Relaxed structures from a DFT study of a stack of amorphous ZrO2 on amorphous Al2O3

They can include metastable forms and reference structures, such as a clean host or a free molecule. Learned potentials proposed many of the starting structures, and made any amorphous part.

A periodic cell (Al52O158Zr40), relaxed in r2SCAN:
250
Lattice="11 0 0 0 11 0 0 0 23.5601" pbc="T T T"
O 0.695 4.502 0.134
Al 3.273 7.127 0.076
Zr 0.012 6.552 0.157
Zr 4.614 2.248 0.421
Zr 1.104 9.457 0.38
O 9.598 3.086 0.512
O 3.717 5.401 0.544
O 7.074 7.239 0.517
O 2.302 0.143 0.571
Zr 8.117 1.78 0.818
Zr 4.474 9.975 1.036
O 10.09 8.28 1.052
Zr 8.03 8.903 1.069
O 1.659 7.541 1.264
O 4.37 7.763 1.408
O 8.589 10.927 1.419
O 7.431 4.969 1.595
O 0.841 1.932 1.662
O 6.303 9.807 1.761
Zr 5.343 5.781 1.873
O 4.333 1.066 1.99
O 4.994 3.662 1.998
O 10.213 5.856 2.112
Zr 10.994 3.797 2.156
O 0.765 9.792 2.395
O 6.953 1.608 2.586
O 3.333 9.862 2.707
Zr 2.082 0.588 2.764
O 1.611 4.309 3.068
Zr 10.642 8.032 3.06
O 8.493 8.93 3.12
Zr 2.967 7.92 3.242
Zr 8.279 5.329 3.403
O 3.933 6.134 3.368
O 6.641 6.692 3.374
Zr 7.414 10.775 3.451
Zr 5.179 2.381 3.59
O 9.486 3.586 3.572
O 1.254 7.035 3.905
O 3.296 1.589 4.117
O 9.069 0.717 4.208
O 6.937 3.912 4.221
O 9.387 6.945 4.397
O 0.981 0.736 4.469
O 6.053 9.562 4.464
Zr 2.646 5 4.606
O 4.396 3.912 4.693
Zr 7.454 7.939 4.878
Zr 8.354 2.491 5.029
O 10.913 8.95 4.964
O 6.485 1.428 5.14
O 3.428 8.388 5.149
Zr 10.413 10.82 5.529
O 1.805 3.4 5.645
O 7.515 5.971 5.706
O 8.481 9.645 5.657
Zr 2.341 1.411 5.977
Zr 5.811 4.758 5.984
Zr 10.885 7.147 6.08
Zr 4.768 9.447 6.149
O 1.586 5.923 6.173
O 4.155 0.418 6.288
O 10.043 1.962 6.282
O 10.18 5.167 6.294
O 4.149 5.916 6.45
O 7.707 3.449 6.72
O 6.496 8.308 6.667
O 1.308 10.859 6.78
O 4.857 3.259 7.189
Zr 0.732 4.127 7.217
Zr 5.763 1.423 7.43
Zr 8.484 5.241 7.545
O 1.093 8.092 7.462
O 7.793 0.807 7.636
Zr 7.816 9.693 7.584
O 9.935 10.457 7.587
Zr 2.87 6.908 7.689
O 9.372 7.322 7.654
O 1.574 2.328 7.917
O 5.827 10.365 7.929
O 6.418 5.303 7.975
O 3.754 8.753 7.971
Zr 9.56 1.617 8.258
O 10.005 3.74 8.435
Zr 0.759 9.877 8.464
O 1.532 5.458 8.554
O 3.993 1.018 8.883
Zr 5.093 4.224 9.032
O 6.184 2.427 9.221
O 4.094 6.071 9.427
O 0.015 0.75 9.529
O 8.404 9.294 9.501
Zr 4.321 10.062 9.543
O 8.595 5.592 9.578
Zr 2.256 1.786 9.787
O 3.213 3.657 9.784
O 2.205 10.439 9.835
Zr 9.479 7.454 9.918
O 8.934 2.175 10.131
O 0.068 8.725 10.058
O 5.798 8.51 10.16
O 2.296 7.424 10.296
Zr 2.119 5.349 10.504
O 0.821 3.717 10.646
Zr 9.607 4.06 10.626
O 5.846 10.969 10.686
Zr 5.641 1.907 11.119
O 5.604 4.065 11.072
O 10.667 6.076 11.096
Zr 4.493 7.284 11.084
Zr 7.295 9.626 11.197
Zr 10.193 0.855 11.471
O 3.721 1.612 11.458
O 3.694 9.134 11.466
O 8.47 7.859 11.607
Zr 1.576 8.964 11.584
O 1.299 1.443 11.765
O 8.222 0.351 11.946
O 8.255 4.471 12.151
O 3.264 5.923 12.206
O 6.187 6.58 12.212
O 10.182 2.734 12.279
Al 6.532 4.847 12.286
O 10.951 10.111 12.307
Al 0.891 3.178 12.374
Al 2.751 1.228 12.918
Al 10.79 6.291 12.874
O 6.479 2.124 12.952
O 1.151 7.466 13.029
Al 7.569 7.36 13.13
O 0.7 4.793 13.209
O 6.977 9.112 13.175
O 2.12 10.475 13.403
Al 8.119 1.351 13.528
O 2.231 2.904 13.55
O 9.124 6.326 13.693
O 4.256 0.647 13.831
Al 2.766 6.595 13.811
O 9.822 0.749 13.867
O 6.63 4.64 14.049
Al 8.417 4.566 14.143
O 3.567 8.195 14.142
Al 0.326 10.681 14.067
Al 5.628 1.539 14.418
Al 3.587 10.018 14.431
O 8.651 2.834 14.467
O 7.036 0.474 14.729
O 4.394 5.877 14.667
Al 1.536 4.082 14.845
Al 6.863 9.704 14.846
O 6.786 7.325 14.911
O 0.859 1.199 15.084
Al 10.226 2.126 15.098
Al 4.921 7.545 15.19
Al 5.412 4.63 15.309
O 1.96 5.826 15.252
O 5.192 9.499 15.444
O 10.82 9.64 15.4
O 10.837 3.835 15.487
O 5.221 2.836 15.56
O 8.232 9.181 15.833
O 8.429 5.213 15.969
O 3.052 10.779 15.954
Al 8.205 7.312 16.092
Al 2.189 1.325 16.231
O 2.392 3.184 16.175
O 9.981 7.08 16.39
O 9.636 1.222 16.508
Al 9.325 10.421 16.545
Al 10.24 5.186 16.609
Al 0.058 8.454 16.687
O 4.322 7.37 16.855
Al 2.258 6.244 16.994
O 5.85 4.892 17.066
Al 4.346 10.3 17.172
Al 5.492 2.419 17.328
O 1.626 7.914 17.337
O 5.274 0.748 17.412
O 7.239 2.847 17.535
Al 7.639 4.654 17.504
O 0.712 5.495 17.54
O 7.353 7.161 17.677
Al 8.501 1.654 17.753
O 10.345 9.692 17.818
O 8.018 10.973 17.813
O 2.463 1.535 17.941
Al 2.518 3.378 17.968
Al 5.611 7.63 18.005
O 9.568 4.363 18.105
O 3.184 5.173 18.079
O 5.545 9.356 18.203
O 2.976 10.064 18.393
O 4.391 3.159 18.592
Al 4.894 4.979 18.639
Al 2.132 8.65 18.874
Al 6.904 10.22 18.908
O 1.142 3.536 19.138
Al 0.129 5.042 19.217
O 7.596 5.107 19.247
O 9.112 2.052 19.328
Al 2.665 0.495 19.448
O 5.305 6.586 19.365
Al 10.678 10.367 19.425
Al 7.998 6.942 19.457
O 0.837 0.623 19.745
O 9.73 6.834 19.652
O 7.662 8.826 19.709
Al 8.792 3.831 19.776
O 0.675 8.976 19.838
O 1.116 6.229 20.162
O 3.042 7.909 20.16
O 6.679 0.415 20.272
Al 0.97 2.297 20.39
O 2.723 1.99 20.476
O 5.324 4.43 20.453
Al 3.953 3.204 20.576
Al 10.999 7.54 20.596
O 9.429 10.776 20.574
Al 8.239 1.272 20.719
O 10.232 4.236 20.738
O 3.728 10.624 20.76
Al 2.68 6.301 21
O 7.812 3.038 21.059
Al 5.696 6.075 21.183
O 7.254 6.936 21.184
O 2.96 4.517 21.341
Al 5.253 0.278 21.444
Al 7.229 8.674 21.415
Al 3.945 8.869 21.383
O 5.042 2.215 21.592
O 5.645 9.353 21.702
Al 6.351 3.457 21.847
O 4.303 6.946 21.941
O 0.411 2.399 22.095
O 0.036 8.059 22.298
Al 9.497 10.615 22.326
O 8.429 0.997 22.49
Al 10.312 3.845 22.547
O 6.342 5.063 22.608
O 8.379 9.277 22.603
O 1.927 6.345 22.651
O 9.382 5.494 22.944
O 3.088 8.919 23.038
Al 2.46 4.539 23.11
O 0.032 10.949 23.078
O 5.085 0.348 23.224
O 2.73 2.767 23.433
Al 1.241 1.523 23.488
O 6.561 2.696 23.505
Al 7.717 5.696 23.522

A periodic cell (Al52O158Zr40), relaxed in HSE06:
250
Lattice="11 0 0 0 11 0 0 0 23.5601" pbc="T T T"
Al 3.276 7.13 0.087
O 0.698 4.504 0.156
Zr 0.015 6.55 0.172
Zr 4.614 2.234 0.432
Zr 1.096 9.462 0.396
O 9.599 3.077 0.525
O 7.115 7.255 0.491
O 2.284 0.147 0.587
O 3.727 5.407 0.556
Zr 8.111 1.789 0.81
Zr 4.468 9.975 1.046
O 10.089 8.272 1.064
Zr 8.041 8.899 1.057
O 1.651 7.555 1.265
O 4.365 7.754 1.431
O 8.559 10.94 1.419
O 7.409 4.988 1.602
O 0.849 1.946 1.683
O 6.3 9.792 1.738
Zr 5.324 5.761 1.905
O 4.34 1.055 1.996
O 4.982 3.652 2.01
O 10.217 5.847 2.114
Zr 10.991 3.811 2.174
O 0.743 9.807 2.386
O 6.951 1.621 2.588
O 3.306 9.852 2.69
Zr 2.066 0.58 2.768
O 1.58 4.316 3.119
Zr 10.643 8.045 3.072
O 8.486 8.941 3.113
Zr 2.975 7.913 3.243
Zr 8.269 5.34 3.404
O 3.921 6.119 3.379
O 6.646 6.695 3.38
Zr 7.41 10.779 3.395
Zr 5.168 2.377 3.604
O 9.468 3.59 3.567
O 1.258 7.071 3.901
O 3.284 1.578 4.117
O 9.023 0.691 4.237
O 6.942 3.933 4.223
O 9.39 6.951 4.389
O 0.972 0.719 4.47
O 6.094 9.605 4.475
Zr 2.663 4.979 4.626
O 4.409 3.906 4.707
Zr 7.469 7.956 4.877
Zr 8.338 2.491 5.021
O 10.917 8.951 4.964
O 3.483 8.401 5.119
O 6.451 1.488 5.161
Zr 10.396 10.814 5.539
O 1.825 3.394 5.673
O 7.524 5.992 5.712
O 8.527 9.587 5.699
Zr 2.321 1.397 5.968
Zr 5.839 4.754 5.993
Zr 10.909 7.154 6.085
O 1.613 5.932 6.167
Zr 4.783 9.458 6.15
O 4.133 0.42 6.311
O 10.018 1.929 6.273
O 10.226 5.176 6.303
O 4.168 5.904 6.466
O 7.751 3.483 6.691
O 6.501 8.334 6.651
O 1.275 10.866 6.782
O 4.899 3.271 7.199
Zr 0.76 4.134 7.233
Zr 5.746 1.422 7.446
Zr 8.52 5.251 7.527
O 1.121 8.099 7.451
O 7.781 0.818 7.64
Zr 7.811 9.716 7.583
O 9.923 10.47 7.599
Zr 2.892 6.905 7.68
O 9.427 7.29 7.664
O 1.588 2.321 7.923
O 5.823 10.369 7.926
O 6.451 5.293 7.97
O 3.782 8.74 7.958
Zr 9.565 1.615 8.251
O 10.036 3.731 8.423
O 1.576 5.456 8.546
Zr 0.747 9.879 8.463
O 4.016 1.013 8.915
Zr 5.13 4.233 9.03
O 6.183 2.426 9.222
O 4.117 6.064 9.444
O 0.012 0.738 9.523
O 8.376 9.251 9.478
Zr 4.328 10.05 9.539
O 8.622 5.581 9.556
Zr 2.277 1.784 9.784
O 3.247 3.644 9.766
O 2.209 10.43 9.8
Zr 9.481 7.44 9.915
O 0.072 8.711 10.045
O 8.965 2.183 10.118
O 5.78 8.518 10.175
O 2.311 7.403 10.301
Zr 2.175 5.332 10.483
O 0.854 3.745 10.65
Zr 9.624 4.064 10.617
O 5.846 10.963 10.692
Zr 5.617 1.9 11.101
O 5.62 4.053 11.064
O 10.64 6.074 11.1
Zr 4.485 7.291 11.094
Zr 7.298 9.62 11.188
O 3.672 9.13 11.449
Zr 10.209 0.865 11.462
O 3.711 1.617 11.466
O 8.465 7.86 11.593
Zr 1.571 8.949 11.571
O 1.304 1.453 11.745
O 8.248 0.332 11.919
O 8.264 4.473 12.131
O 10.194 2.744 12.249
O 3.269 5.92 12.205
O 6.186 6.575 12.197
Al 6.546 4.845 12.27
O 10.973 10.121 12.29
Al 0.897 3.188 12.369
Al 2.742 1.227 12.921
O 6.476 2.099 12.921
Al 10.79 6.284 12.868
O 1.149 7.464 13.013
Al 7.569 7.355 13.116
O 0.695 4.791 13.223
O 6.982 9.106 13.156
O 2.119 10.481 13.408
Al 8.12 1.34 13.501
O 2.212 2.894 13.557
O 9.122 6.321 13.686
O 4.246 0.654 13.837
O 9.834 0.76 13.839
Al 2.767 6.589 13.812
O 6.636 4.642 14.032
Al 8.421 4.564 14.127
O 3.562 8.194 14.14
Al 0.326 10.681 14.061
Al 5.633 1.535 14.402
O 8.652 2.83 14.435
Al 3.584 10.022 14.436
O 7.038 0.464 14.701
O 4.399 5.883 14.665
Al 6.861 9.692 14.83
Al 1.52 4.075 14.851
O 6.789 7.336 14.902
O 0.845 1.191 15.097
Al 10.216 2.121 15.088
Al 4.918 7.551 15.188
Al 5.421 4.634 15.297
O 1.961 5.819 15.254
O 5.19 9.502 15.427
O 10.808 9.641 15.394
O 5.233 2.84 15.54
O 10.822 3.83 15.493
O 8.225 9.182 15.833
O 8.424 5.21 15.969
O 3.049 10.778 15.96
Al 8.2 7.314 16.09
Al 2.18 1.322 16.234
O 2.379 3.176 16.18
O 9.973 7.083 16.39
O 9.604 1.22 16.489
Al 9.315 10.421 16.543
Al 10.225 5.182 16.614
Al 0.049 8.46 16.686
O 4.338 7.379 16.852
Al 2.23 6.235 16.995
O 5.843 4.885 17.059
Al 4.342 10.31 17.177
Al 5.485 2.433 17.313
O 1.615 7.91 17.343
O 5.264 0.762 17.401
O 7.231 2.851 17.53
Al 7.631 4.656 17.506
O 0.693 5.493 17.546
Al 8.484 1.653 17.748
O 7.354 7.157 17.678
O 10.35 9.707 17.813
O 8.014 10.971 17.819
O 2.45 1.531 17.944
Al 2.512 3.373 17.971
Al 5.616 7.636 18.005
O 9.557 4.364 18.111
O 3.17 5.174 18.069
O 5.547 9.364 18.198
O 2.971 10.061 18.4
O 4.382 3.167 18.582
Al 4.879 4.985 18.627
Al 2.122 8.649 18.881
Al 6.903 10.218 18.915
O 1.139 3.538 19.146
Al 0.118 5.04 19.228
O 7.589 5.106 19.249
O 9.094 2.051 19.322
O 5.295 6.586 19.357
Al 10.674 10.372 19.427
Al 2.657 0.495 19.451
Al 7.995 6.937 19.46
O 9.726 6.821 19.671
O 7.66 8.824 19.709
O 0.834 0.625 19.76
Al 8.782 3.826 19.776
O 0.656 8.97 19.837
O 1.11 6.222 20.177
O 3.021 7.913 20.179
O 6.671 0.409 20.281
Al 0.973 2.302 20.401
O 2.725 1.994 20.47
O 5.309 4.433 20.45
Al 3.946 3.212 20.584
Al 10.994 7.534 20.608
O 9.425 10.784 20.574
Al 8.229 1.273 20.715
O 10.224 4.214 20.747
O 3.718 10.624 20.765
O 7.794 3.031 21.05
Al 2.673 6.302 21.019
Al 5.691 6.074 21.176
O 7.242 6.943 21.175
Al 5.241 0.274 21.447
O 2.956 4.519 21.359
Al 7.223 8.678 21.415
Al 3.937 8.871 21.393
O 5.032 2.221 21.603
O 5.638 9.355 21.696
Al 6.344 3.456 21.848
O 4.298 6.946 21.942
O 0.426 2.403 22.112
O 0.036 8.04 22.312
Al 9.494 10.627 22.323
O 8.434 1.012 22.491
Al 10.317 3.844 22.563
O 6.356 5.063 22.594
O 8.372 9.294 22.601
O 1.928 6.342 22.673
O 9.39 5.486 22.96
Al 2.466 4.542 23.126
O 3.097 8.925 23.058
O 0.025 10.937 23.087
O 5.056 0.343 23.226
Al 1.243 1.537 23.511
O 6.55 2.69 23.509
O 2.743 2.773 23.455
Al 7.719 5.694 23.526
